Relaxed structures from a DFT study of an O vacancy near the interface of amorphous HfO2 on amorphous In3GaZn2O8

They can include metastable forms and reference structures, such as a clean host or a free molecule. Learned potentials proposed many of the starting structures, and made any amorphous part.

A periodic cell (Ga10Hf40In30O159Zn20, charge +2), relaxed in r2SCAN:
259
Lattice="11 0 0 0 11 0 0 0 26.6804" pbc="T T T"
O 7.937 0.879 0.018
O 4.134 5.684 0.211
In 1.778 9.22 0.238
O 5.003 10.991 0.637
Ga 0.856 4.062 0.752
O 3.52 8.21 0.819
O 10.486 5.335 0.883
In 9.618 1.821 0.98
O 0.523 7.662 1.047
Zn 5.01 1.896 1.128
O 6.955 5.319 1.418
Zn 6.935 7.429 1.458
O 7.385 9.559 1.455
O 8.905 7.321 1.556
In 9.641 9.368 1.806
O 0.566 2.583 1.896
O 0.732 10.107 1.901
O 1.927 4.977 2.041
In 1.825 0.905 2.112
In 3.667 6.406 2.115
In 4.819 9.483 2.095
Zn 7.204 0.369 2.204
In 8.866 5.241 2.309
O 3.533 2.13 2.446
Ga 0.755 6.418 2.422
O 9.225 0.355 2.484
O 6.414 2.242 2.507
Zn 5.977 4.096 2.516
O 9.116 3.173 2.743
O 5.386 7.552 2.756
O 3.111 10.384 3.05
O 2.143 7.267 3.324
Zn 3.024 3.74 3.379
O 4.594 4.971 3.481
O 5.819 10.697 3.563
O 10.504 5.872 3.651
Zn 4.294 0.871 3.838
In 1.557 9.163 3.782
O 10.29 9.044 3.895
Zn 7.75 2.362 3.963
In 10.967 3.404 3.96
O 0.7 1.26 4.207
O 7.879 5.603 4.202
In 9.968 0.092 4.533
In 5.767 6.566 4.674
In 9.243 7.338 4.687
O 1.833 3.837 4.876
O 7.284 8.079 4.857
O 8.037 0.661 4.964
In 6.665 9.927 5.356
O 3.533 1.406 5.463
O 7.037 3.064 5.647
O 9.775 3.639 5.627
O 3.87 6.882 5.745
Ga 8.068 4.622 5.822
O 1.869 9.135 5.836
In 1.56 1.364 6.187
In 2.604 5.249 6.238
O 6.308 5.459 6.336
O 4.745 9.713 6.342
O 10.742 0.093 6.506
O 9.871 8.003 6.542
Ga 3.408 8.429 6.619
Zn 5.476 3.562 6.847
Ga 4.248 0.43 6.87
In 7.629 1.435 6.968
Zn 0.317 9.205 6.983
O 7.484 10.359 7.221
O 5.567 1.561 7.413
O 8.807 5.37 7.382
O 0.981 5.587 7.432
O 3.8 4.184 7.501
In 10.537 4.028 7.66
O 2.699 0.378 7.826
O 0.849 2.349 7.915
Ga 9.115 7.108 7.918
O 9.075 2.341 8.085
Zn 6.435 6.031 8.135
O 2.975 8.102 8.428
In 10.341 0.609 8.545
O 7.516 7.585 8.732
O 6.349 4.053 8.772
O 0.525 9.77 8.868
Zn 1.377 6.704 8.978
In 7.032 9.711 9.109
O 10.373 7.045 9.264
Zn 5.411 1.331 9.421
Zn 2.099 2.074 9.369
In 2.632 9.969 9.447
In 4.339 4.456 9.544
O 4.914 10.407 9.579
O 7.279 1.173 9.708
O 5.314 6.399 9.736
O 9.079 10.046 9.719
In 8.009 3.349 9.765
O 10.014 4.278 9.787
O 3.983 2.459 9.891
O 2.659 5.654 10.168
Ga 10.513 8.803 10.257
O 10.447 1.254 10.494
In 3.725 7.389 10.62
O 2.292 0.545 10.728
O 1.282 7.921 10.729
Ga 9.765 5.936 10.776
In 6.967 7.079 11.011
O 6.572 9.104 11.131
In 8.572 0.576 11.238
O 1.639 3.043 11.176
O 7.969 5.276 11.168
O 9.129 7.683 11.313
Ga 5.085 10.147 11.547
In 10.601 3.081 11.6
O 3.469 9.176 11.573
Zn 0.752 0.401 11.829
O 8.49 2.705 11.778
In 3.531 1.983 11.937
O 4.034 4.115 12.076
In 2.03 4.884 12.065
O 10.811 9.705 12.054
O 5.403 0.917 12.2
O 10.845 5.278 12.169
O 5.238 6.855 12.439
In 1.357 8.369 12.78
Zn 8.069 4.25 12.905
O 8.036 10.667 12.989
O 10.786 1.508 13.131
In 9.107 8.795 13.083
Ga 4.99 5.188 13.178
O 2.213 6.504 13.434
O 2.579 1.046 13.565
O 5.164 9.896 13.675
O 6.391 4.177 13.769
O 1.177 3.926 13.943
O 10.661 7.593 13.927
Zn 5.792 8.063 13.926
O 7.649 7.687 14
Hf 6.339 0.471 14.111
Zn 3.349 10.434 14.342
O 9.233 4.666 14.406
Hf 0.067 5.681 14.361
Zn 9.81 0.664 14.62
Hf 1.13 2.065 14.672
O 2.257 8.81 14.686
O 4.325 5.384 14.931
O 5.253 1.97 15.052
O 8.069 0.643 15.247
Hf 3.102 7.014 15.365
O 0.487 10.943 15.381
Zn 8.293 6.727 15.481
O 10.332 2.406 15.701
Hf 5.727 3.959 15.713
O 4.886 8.014 15.67
O 1.513 5.873 15.926
O 2.364 2.309 16.214
O 5.969 10.828 16.202
O 10.003 5.99 16.286
O 3.188 10.744 16.312
Hf 9.282 3.934 16.372
O 6.96 5.484 16.351
O 7.396 2.876 16.631
Hf 1.412 9.781 16.679
Hf 4.372 1.294 16.871
O 7.631 8.006 17.008
O 4.413 3.455 17.119
Hf 7.799 0.763 17.194
Hf 5.771 9.009 17.161
O 2.517 7.859 17.315
O 10.821 8.309 17.399
O 0.141 4.11 17.596
O 9.54 10.719 17.618
Hf 0.653 6.433 17.67
Hf 2.187 3.318 17.884
O 8.547 4.564 18.244
O 6.081 1.367 18.344
Hf 7.014 6.204 18.253
Hf 9.069 8.832 18.313
O 5.326 7.429 18.439
O 8.963 2.019 18.533
O 7.254 10.046 18.492
O 1.288 10.669 18.509
O 3.328 1.764 18.596
O 4.523 9.941 18.555
O 2.2 5.202 18.772
Hf 7.039 3.172 18.923
O 0.869 2.182 19.094
O 6.017 4.799 19.142
Hf 10.494 0.567 19.289
O 8.386 7.184 19.445
Hf 3.643 8.168 19.417
Hf 10.209 3.662 19.457
O 10.657 5.84 19.52
O 1.501 7.714 19.765
O 10.007 9.538 20.007
Hf 5.941 10.811 20.027
Hf 2.562 0.684 20.065
Hf 1.53 5.798 20.623
O 6.749 2.462 20.73
O 8.616 4.375 20.672
O 2.746 9.692 20.726
O 9.934 1.936 20.795
O 4.478 0.902 20.884
O 3.695 6.701 20.876
O 5.136 9.089 20.908
O 0.727 0.198 21.035
O 0.467 4.023 21.069
Hf 9.257 6.262 21.109
Hf 0.728 9.095 21.182
O 7.368 10.679 21.373
O 2.412 2.073 21.66
O 0.051 6.959 21.899
Hf 0.43 2.155 22.115
O 8.072 7.59 22.067
Hf 7.429 3.586 22.188
O 6.242 5.276 22.348
O 2.165 5.531 22.484
Hf 3.936 9.176 22.527
Hf 8.292 9.526 22.608
Hf 4.204 1.945 22.724
Hf 4.275 5.835 22.666
O 2.013 8.508 22.782
O 10.296 9.426 22.776
O 8.74 5.276 23.049
O 4.162 10.968 23.279
O 6.17 2.336 23.365
O 8.827 2.632 23.392
O 4.048 3.939 23.373
O 5 7.627 23.41
Hf 1.277 6.844 23.739
O 0.711 0.653 23.758
O 0.406 3.225 23.84
Hf 7.248 6.628 23.815
O 7.468 8.641 24.248
O 8.651 10.916 24.253
O 3.307 1.87 24.649
Hf 9.691 4.172 24.616
O 3.052 6.257 24.594
Hf 10.545 10.237 24.698
Hf 7.521 1.66 24.77
O 5.681 5.696 24.907
O 10.957 5.864 24.899
O 6.13 0.107 25.003
O 3.564 9.187 25.088
O 0.601 8.45 25.202
Hf 1.172 1.878 25.328
Hf 4.111 0.077 25.428
Hf 3.897 4.172 25.443
O 8.422 6.189 25.456
O 8.053 3.45 25.634
Hf 4.45 7.385 25.704
Hf 7.354 9.813 26.054
O 10.83 0.545 26.204
O 10.603 3.082 26.206
O 2.154 3.577 26.212
O 9.36 9.129 26.244
O 5.301 3.105 26.34
Zn 6.742 4.688 26.3
Hf 10.068 7.08 26.359
O 6.149 8.15 26.416
O 2.354 0.363 26.584

A periodic cell (Ga10Hf40In30O159Zn20, charge +2), relaxed in HSE06:
259
Lattice="11 0 0 0 11 0 0 0 26.6804" pbc="T T T"
O 4.084 5.836 0.213
In 1.736 9.33 0.265
O 5.054 0.077 0.6
Ga 0.853 4.138 0.74
O 3.507 8.369 0.744
O 10.495 5.425 0.886
In 9.674 1.88 0.972
O 0.469 7.797 1.085
Zn 5.053 1.939 1.176
O 7.01 5.405 1.419
Zn 6.936 7.501 1.438
O 7.392 9.653 1.471
O 8.9 7.408 1.573
In 9.648 9.435 1.807
O 0.609 2.644 1.891
O 0.726 10.23 1.914
In 1.876 0.986 2.048
O 1.927 5.086 2
In 3.664 6.533 2.103
In 4.83 9.584 2.055
Zn 7.233 0.435 2.28
In 8.896 5.305 2.329
Zn 5.986 4.162 2.431
Ga 0.746 6.504 2.407
O 9.249 0.426 2.475
O 3.559 2.188 2.478
O 6.469 2.316 2.524
O 9.179 3.243 2.745
O 5.37 7.658 2.729
O 3.111 10.453 3.002
Zn 3.036 3.861 3.297
O 2.142 7.385 3.264
O 4.625 5.066 3.407
O 10.5 5.989 3.641
O 5.79 10.763 3.573
In 1.547 9.259 3.744
Zn 4.242 0.909 3.885
O 10.283 9.118 3.894
Zn 7.797 2.452 3.972
In 0.009 3.412 3.982
O 7.902 5.639 4.219
O 0.686 1.307 4.265
In 9.959 0.146 4.52
In 5.769 6.595 4.647
In 9.231 7.405 4.659
O 1.856 3.982 4.781
O 7.272 8.119 4.813
O 8.031 0.695 4.936
In 6.642 9.95 5.325
O 3.477 1.34 5.536
O 9.798 3.672 5.617
O 7.067 3.099 5.672
O 3.845 6.89 5.687
Ga 8.089 4.661 5.833
O 1.861 9.225 5.788
In 1.535 1.184 6.241
In 2.61 5.255 6.233
O 6.324 5.512 6.321
O 4.746 9.697 6.326
O 10.695 0.032 6.509
O 9.885 7.921 6.54
Ga 3.38 8.438 6.557
Zn 5.503 3.579 6.843
Ga 4.247 0.384 6.926
In 7.622 1.432 6.941
Zn 0.304 9.157 6.959
O 7.474 10.361 7.181
O 5.568 1.553 7.382
O 8.817 5.299 7.434
O 3.833 4.221 7.485
O 1.005 5.51 7.46
In 10.566 3.959 7.647
O 2.712 0.278 7.907
O 0.852 2.257 7.915
Ga 9.159 7.026 7.927
O 9.088 2.294 8.05
Zn 6.397 6.023 8.141
O 2.909 8.065 8.324
In 10.305 0.565 8.538
O 7.549 7.531 8.718
O 6.341 4.053 8.778
O 0.47 9.716 8.864
Zn 1.451 6.675 8.963
In 7.049 9.616 9.039
O 10.423 7.019 9.286
Zn 5.438 1.309 9.386
Zn 2.126 1.929 9.366
In 4.33 4.41 9.525
In 2.578 9.801 9.498
O 5.035 10.358 9.5
O 7.297 1.246 9.708
In 8.024 3.338 9.728
O 9.03 10.03 9.697
O 10.026 4.221 9.767
O 5.287 6.384 9.77
O 3.995 2.409 9.903
O 2.676 5.586 10.209
Ga 10.447 8.782 10.227
O 10.429 1.167 10.489
O 2.314 0.416 10.749
O 1.451 7.96 10.711
Ga 9.775 5.876 10.754
In 3.73 7.267 10.832
In 6.959 7.018 11
O 7.982 5.245 11.135
O 6.66 9.044 11.13
In 8.524 0.565 11.222
O 1.633 2.909 11.16
O 9.13 7.626 11.293
Ga 5.182 10.11 11.421
In 10.608 2.996 11.567
O 3.624 9.143 11.575
O 8.526 2.684 11.744
Zn 0.724 0.311 11.8
In 3.564 1.861 11.94
O 10.786 9.598 12.008
O 4.012 3.997 12.113
In 2.024 4.735 12.051
O 10.86 5.211 12.127
O 5.432 0.788 12.2
O 5.226 6.756 12.486
In 1.261 8.229 12.774
Zn 8.103 4.212 12.869
O 8.079 10.681 12.999
O 10.759 1.399 13.129
In 9.063 8.746 13.052
Ga 4.944 5.082 13.211
O 2.223 6.386 13.39
O 2.618 0.952 13.586
O 6.414 4.121 13.692
O 1.15 3.799 13.861
O 10.61 7.478 13.888
O 5.238 9.829 13.857
O 7.647 7.657 14.022
Zn 5.775 7.962 13.991
Hf 6.379 0.369 14.18
Hf 0.039 5.547 14.319
Zn 3.339 10.257 14.255
O 9.261 4.536 14.385
Hf 1.099 1.948 14.609
O 2.224 8.693 14.592
Zn 9.735 0.608 14.691
O 5.173 1.914 14.883
O 4.348 5.252 14.982
Hf 3.038 6.88 15.336
O 8.047 0.234 15.412
O 0.44 10.851 15.376
Zn 8.314 6.754 15.532
Hf 5.91 3.868 15.638
O 10.406 2.355 15.691
O 4.803 7.915 15.719
O 1.488 5.646 15.895
O 2.388 2.384 16.166
O 10.008 5.943 16.217
O 7.527 2.708 16.281
O 7.03 5.389 16.315
O 3.073 10.634 16.263
Hf 9.248 3.843 16.394
O 5.823 10.959 16.411
Hf 4.158 1.283 16.541
Hf 1.327 9.661 16.669
O 2.25 7.73 17.116
O 7.578 7.907 17.062
O 4.823 3.18 17.184
Hf 5.722 8.938 17.195
Hf 7.804 0.865 17.321
O 10.696 8.254 17.424
Hf 0.565 6.393 17.589
O 0.03 4.091 17.654
O 9.444 10.652 17.723
Hf 1.86 3.307 17.859
O 8.585 4.621 18.209
O 9.254 2.05 18.291
Hf 7.042 5.979 18.285
Hf 8.977 8.771 18.386
O 5.297 7.391 18.477
O 7.175 9.947 18.53
O 1.28 10.63 18.485
O 3.391 1.903 18.569
O 4.475 9.843 18.622
O 6.426 1.41 18.82
O 2.185 5.074 18.771
O 0.921 2.1 19.137
O 5.887 4.677 19.087
Hf 10.483 0.547 19.255
Hf 5.191 2.864 19.261
Hf 9.925 3.65 19.479
O 10.644 5.917 19.521
O 8.27 7.141 19.52
Hf 3.767 8.127 19.646
O 1.636 7.729 19.837
Hf 2.533 0.67 20.012
Hf 5.933 10.63 20.042
O 9.999 9.497 20.052
O 4.531 0.991 20.646
Hf 1.492 5.774 20.611
O 9.86 1.905 20.749
O 8.498 4.44 20.757
O 2.771 9.776 20.826
O 3.717 6.502 20.866
O 0.724 0.224 21.009
O 0.377 4.018 21.02
O 5.097 8.995 21.046
Hf 9.227 6.327 21.147
O 5.535 3.217 21.245
Hf 0.749 9.11 21.191
O 7.327 10.774 21.408
O 2.448 2.099 21.587
O 0.046 7.014 21.891
Hf 0.435 2.184 22.033
O 8.128 7.707 22.121
Hf 7.251 3.829 22.25
O 6.238 5.547 22.44
O 2.092 5.569 22.503
Hf 4.312 2.154 22.615
Hf 8.346 9.644 22.614
Hf 4.219 5.911 22.731
Hf 3.897 9.309 22.719
O 2.018 8.547 22.815
O 10.35 9.475 22.798
O 8.659 5.382 23.111
O 4.276 0.17 23.183
O 8.784 2.779 23.315
O 6.206 2.475 23.519
O 4.046 4.057 23.458
O 5.002 7.71 23.472
O 0.772 0.708 23.734
Hf 1.236 6.9 23.74
O 0.405 3.243 23.782
Hf 7.211 6.816 23.869
O 8.748 0.042 24.2
O 7.47 8.827 24.239
Hf 9.72 4.207 24.554
O 3.027 6.385 24.585
O 3.354 1.991 24.661
Hf 10.602 10.319 24.694
Hf 7.617 1.747 24.752
O 10.896 5.942 24.889
O 3.666 9.355 24.93
O 6.201 0.225 24.998
O 5.671 5.796 24.972
O 0.631 8.526 25.229
Hf 1.232 1.966 25.282
Hf 4.186 0.243 25.375
Hf 3.93 4.273 25.516
O 8.361 6.382 25.51
O 8.118 3.539 25.633
Hf 4.447 7.502 25.687
Hf 7.374 9.931 26.085
O 10.907 0.63 26.189
O 10.641 3.154 26.181
O 2.159 3.67 26.207
O 9.375 9.232 26.245
Zn 6.824 4.803 26.285
Hf 10.039 7.161 26.377
O 6.147 8.264 26.405
O 5.301 3.27 26.494
O 2.412 0.414 26.561
O 8.017 0.958 26.676

A periodic cell (Ga10Hf40In30O159Zn20), relaxed in HSE06:
259
Lattice="11 0 0 0 11 0 0 0 26.6804" pbc="T T T"
O 4.327 5.754 0.295
In 1.729 9.246 0.26
O 5.044 0.04 0.535
Ga 0.848 4.088 0.742
O 3.49 8.284 0.707
O 10.519 5.402 0.922
In 9.65 1.837 0.951
Zn 5.068 1.91 1.095
O 0.422 7.788 1.113
O 7.034 5.32 1.429
Zn 6.914 7.41 1.419
O 7.422 9.667 1.466
O 8.868 7.366 1.571
In 9.616 9.407 1.79
In 1.908 0.947 1.927
O 0.614 2.597 1.903
O 0.705 10.219 1.89
O 1.948 5.069 1.967
In 4.855 9.527 1.963
In 3.668 6.518 2.083
Zn 7.216 0.424 2.273
In 8.903 5.28 2.349
O 3.567 2.16 2.429
Ga 0.74 6.464 2.401
O 9.236 0.418 2.477
O 6.453 2.298 2.502
Zn 5.954 4.145 2.458
O 5.378 7.63 2.746
O 9.18 3.217 2.768
O 3.113 10.414 2.919
Zn 3.026 3.825 3.269
O 2.131 7.368 3.252
O 4.608 5.046 3.44
O 5.77 10.72 3.544
O 10.497 5.986 3.657
In 1.527 9.254 3.688
Zn 4.207 0.853 3.846
O 10.251 9.107 3.881
Zn 7.772 2.44 3.967
In 0.005 3.357 4.001
O 7.894 5.634 4.237
O 0.65 1.288 4.311
In 9.932 0.124 4.521
In 5.751 6.59 4.659
In 9.221 7.398 4.664
O 1.85 3.997 4.755
O 8 0.684 4.944
O 7.262 8.107 4.861
In 6.616 9.946 5.319
O 3.452 1.311 5.506
O 9.798 3.678 5.638
O 7.06 3.1 5.678
O 3.814 6.909 5.675
O 1.823 9.295 5.739
Ga 8.086 4.659 5.849
In 2.589 5.262 6.221
In 1.511 1.106 6.257
O 6.31 5.521 6.346
O 4.72 9.708 6.317
O 10.631 0.016 6.531
Ga 3.329 8.47 6.513
O 9.882 7.909 6.55
Ga 4.241 0.402 6.915
In 7.609 1.428 6.95
Zn 5.501 3.599 6.873
Zn 0.297 9.156 6.977
O 7.416 10.364 7.204
O 5.55 1.574 7.397
O 3.827 4.262 7.492
O 8.804 5.295 7.453
O 1.008 5.495 7.487
In 10.562 3.956 7.665
O 2.719 0.273 7.913
O 0.834 2.233 7.922
Ga 9.137 7.027 7.94
O 9.065 2.298 8.07
Zn 6.352 6.047 8.168
O 2.796 8.102 8.243
In 10.286 0.563 8.571
O 7.525 7.543 8.736
O 6.324 4.078 8.807
O 0.459 9.75 8.867
Zn 1.46 6.707 8.981
In 7.017 9.649 9.085
O 10.393 7.004 9.291
Zn 5.412 1.319 9.414
Zn 2.117 1.919 9.363
In 4.292 4.458 9.539
In 2.599 9.773 9.527
O 5.008 10.387 9.572
O 7.279 1.251 9.731
O 9.02 10.028 9.737
In 8.008 3.348 9.751
O 10.021 4.22 9.792
O 5.253 6.41 9.827
O 3.972 2.449 9.889
O 2.647 5.641 10.251
Ga 10.485 8.785 10.262
O 10.408 1.181 10.524
O 2.3 0.434 10.744
O 1.305 8.018 10.714
Ga 9.784 5.886 10.78
In 6.988 7.037 10.982
In 3.761 7.165 11.138
O 1.634 2.951 11.188
O 7.993 5.251 11.167
O 6.629 9.054 11.155
In 8.505 0.567 11.253
O 9.145 7.644 11.328
O 3.559 9.134 11.526
Ga 5.15 10.117 11.535
In 10.596 3.012 11.583
O 8.502 2.691 11.774
Zn 0.741 0.366 11.85
In 3.548 1.908 11.924
O 4.028 4.052 12.12
In 2.017 4.769 12.111
O 10.781 9.67 12.09
O 5.411 0.871 12.224
O 10.855 5.215 12.172
O 5.394 6.735 12.545
In 1.299 8.301 12.787
Zn 8.031 4.195 12.911
O 8.045 10.682 13.029
In 9.101 8.776 13.088
O 10.824 1.506 13.163
O 2.592 6.585 13.163
Ga 4.957 5.087 13.28
O 2.615 1.005 13.572
O 5.192 9.845 13.666
O 6.382 4.103 13.818
O 10.68 7.472 13.863
O 1.219 3.927 13.957
Zn 5.86 8.039 13.977
O 7.718 7.732 14.123
Hf 6.352 0.404 14.211
Zn 3.364 10.359 14.329
O 9.171 4.585 14.434
Hf 10.947 5.563 14.377
O 2.221 8.762 14.648
Zn 9.786 0.733 14.701
Hf 1.19 2.027 14.694
O 4.301 5.295 15.015
O 5.21 1.921 15.106
Hf 3.12 6.994 15.347
O 8.07 0.459 15.391
O 0.488 10.953 15.4
Zn 8.259 6.699 15.601
O 10.441 2.443 15.669
O 4.883 7.97 15.673
Hf 5.81 3.897 15.788
O 1.463 5.92 15.814
O 2.461 2.391 16.241
O 5.86 10.748 16.177
O 9.988 5.935 16.268
O 3.112 10.716 16.287
O 7.476 2.809 16.403
O 6.912 5.451 16.438
Hf 9.253 3.854 16.458
Hf 1.364 9.734 16.681
Hf 4.337 1.201 16.845
O 7.638 7.928 17.085
Hf 5.813 8.921 17.199
Hf 7.784 0.917 17.319
O 2.479 7.837 17.261
O 4.664 3.412 17.371
O 10.787 8.29 17.391
O 0.135 4.112 17.619
Hf 0.628 6.409 17.642
O 9.464 10.685 17.681
Hf 2.031 3.325 17.929
O 9.253 2.083 18.244
O 8.608 4.646 18.245
O 5.933 1.252 18.316
Hf 7.045 6.004 18.408
O 5.303 7.379 18.436
Hf 9.035 8.805 18.359
O 4.499 9.889 18.521
O 7.22 10.02 18.525
O 1.288 10.672 18.479
O 3.37 1.87 18.663
O 2.172 5.217 18.683
O 0.914 2.133 19.135
Hf 10.49 0.572 19.231
Hf 3.618 8.161 19.389
Hf 5.249 2.978 19.458
Hf 10.04 3.686 19.452
O 5.953 4.811 19.47
O 10.682 5.891 19.516
O 8.332 7.183 19.514
O 1.521 7.738 19.767
O 10.021 9.501 20.011
Hf 5.902 10.707 20.024
Hf 2.499 0.693 20.083
O 6.831 2.397 20.485
Hf 1.548 5.786 20.626
O 3.65 6.559 20.637
O 4.524 1.063 20.723
O 9.847 1.946 20.706
O 2.727 9.737 20.745
O 8.717 4.498 20.773
O 5.071 9.042 20.905
O 0.656 0.206 21.009
O 0.494 4.006 21.029
Hf 9.31 6.349 21.159
Hf 0.719 9.089 21.196
O 7.322 10.646 21.381
O 2.333 1.983 21.695
O 0.122 6.992 21.887
Hf 7.403 3.497 21.976
Hf 0.345 2.167 22.065
O 8.061 7.638 22.101
Hf 4.425 5.565 22.228
O 6.43 5.266 22.39
O 2.284 5.662 22.517
Hf 4.183 2.133 22.635
Hf 3.91 9.162 22.597
Hf 8.237 9.549 22.659
O 1.978 8.576 22.824
O 10.251 9.422 22.8
O 4.215 0.051 23.124
O 8.888 5.426 23.101
O 6.188 2.354 23.286
O 8.848 2.671 23.27
O 4.82 7.402 23.264
O 4.043 4.053 23.524
O 0.636 0.694 23.719
O 0.416 3.256 23.807
Hf 7.293 6.618 23.812
Hf 1.352 6.876 23.809
O 8.645 10.943 24.242
O 7.32 8.672 24.263
Hf 9.714 4.225 24.543
O 3.248 1.872 24.581
Hf 7.549 1.722 24.684
Hf 10.537 10.27 24.688
O 3.766 9.219 24.85
O 6.155 0.196 24.946
O 10.948 5.922 24.914
O 5.759 5.8 24.977
O 2.836 6.306 25
O 0.607 8.52 25.235
Hf 4.147 0.138 25.272
Hf 1.185 1.926 25.256
O 8.061 3.515 25.517
Hf 3.873 4.322 25.532
O 8.419 6.264 25.505
Hf 4.495 7.397 25.592
Hf 7.318 9.9 26.071
O 10.864 0.597 26.187
O 10.614 3.141 26.203
O 9.323 9.169 26.219
O 2.176 3.551 26.254
Zn 6.765 4.705 26.305
O 5.285 3.186 26.361
Hf 10.045 7.12 26.364
O 2.388 0.305 26.498
O 6.069 8.296 26.53
O 7.966 0.966 26.637
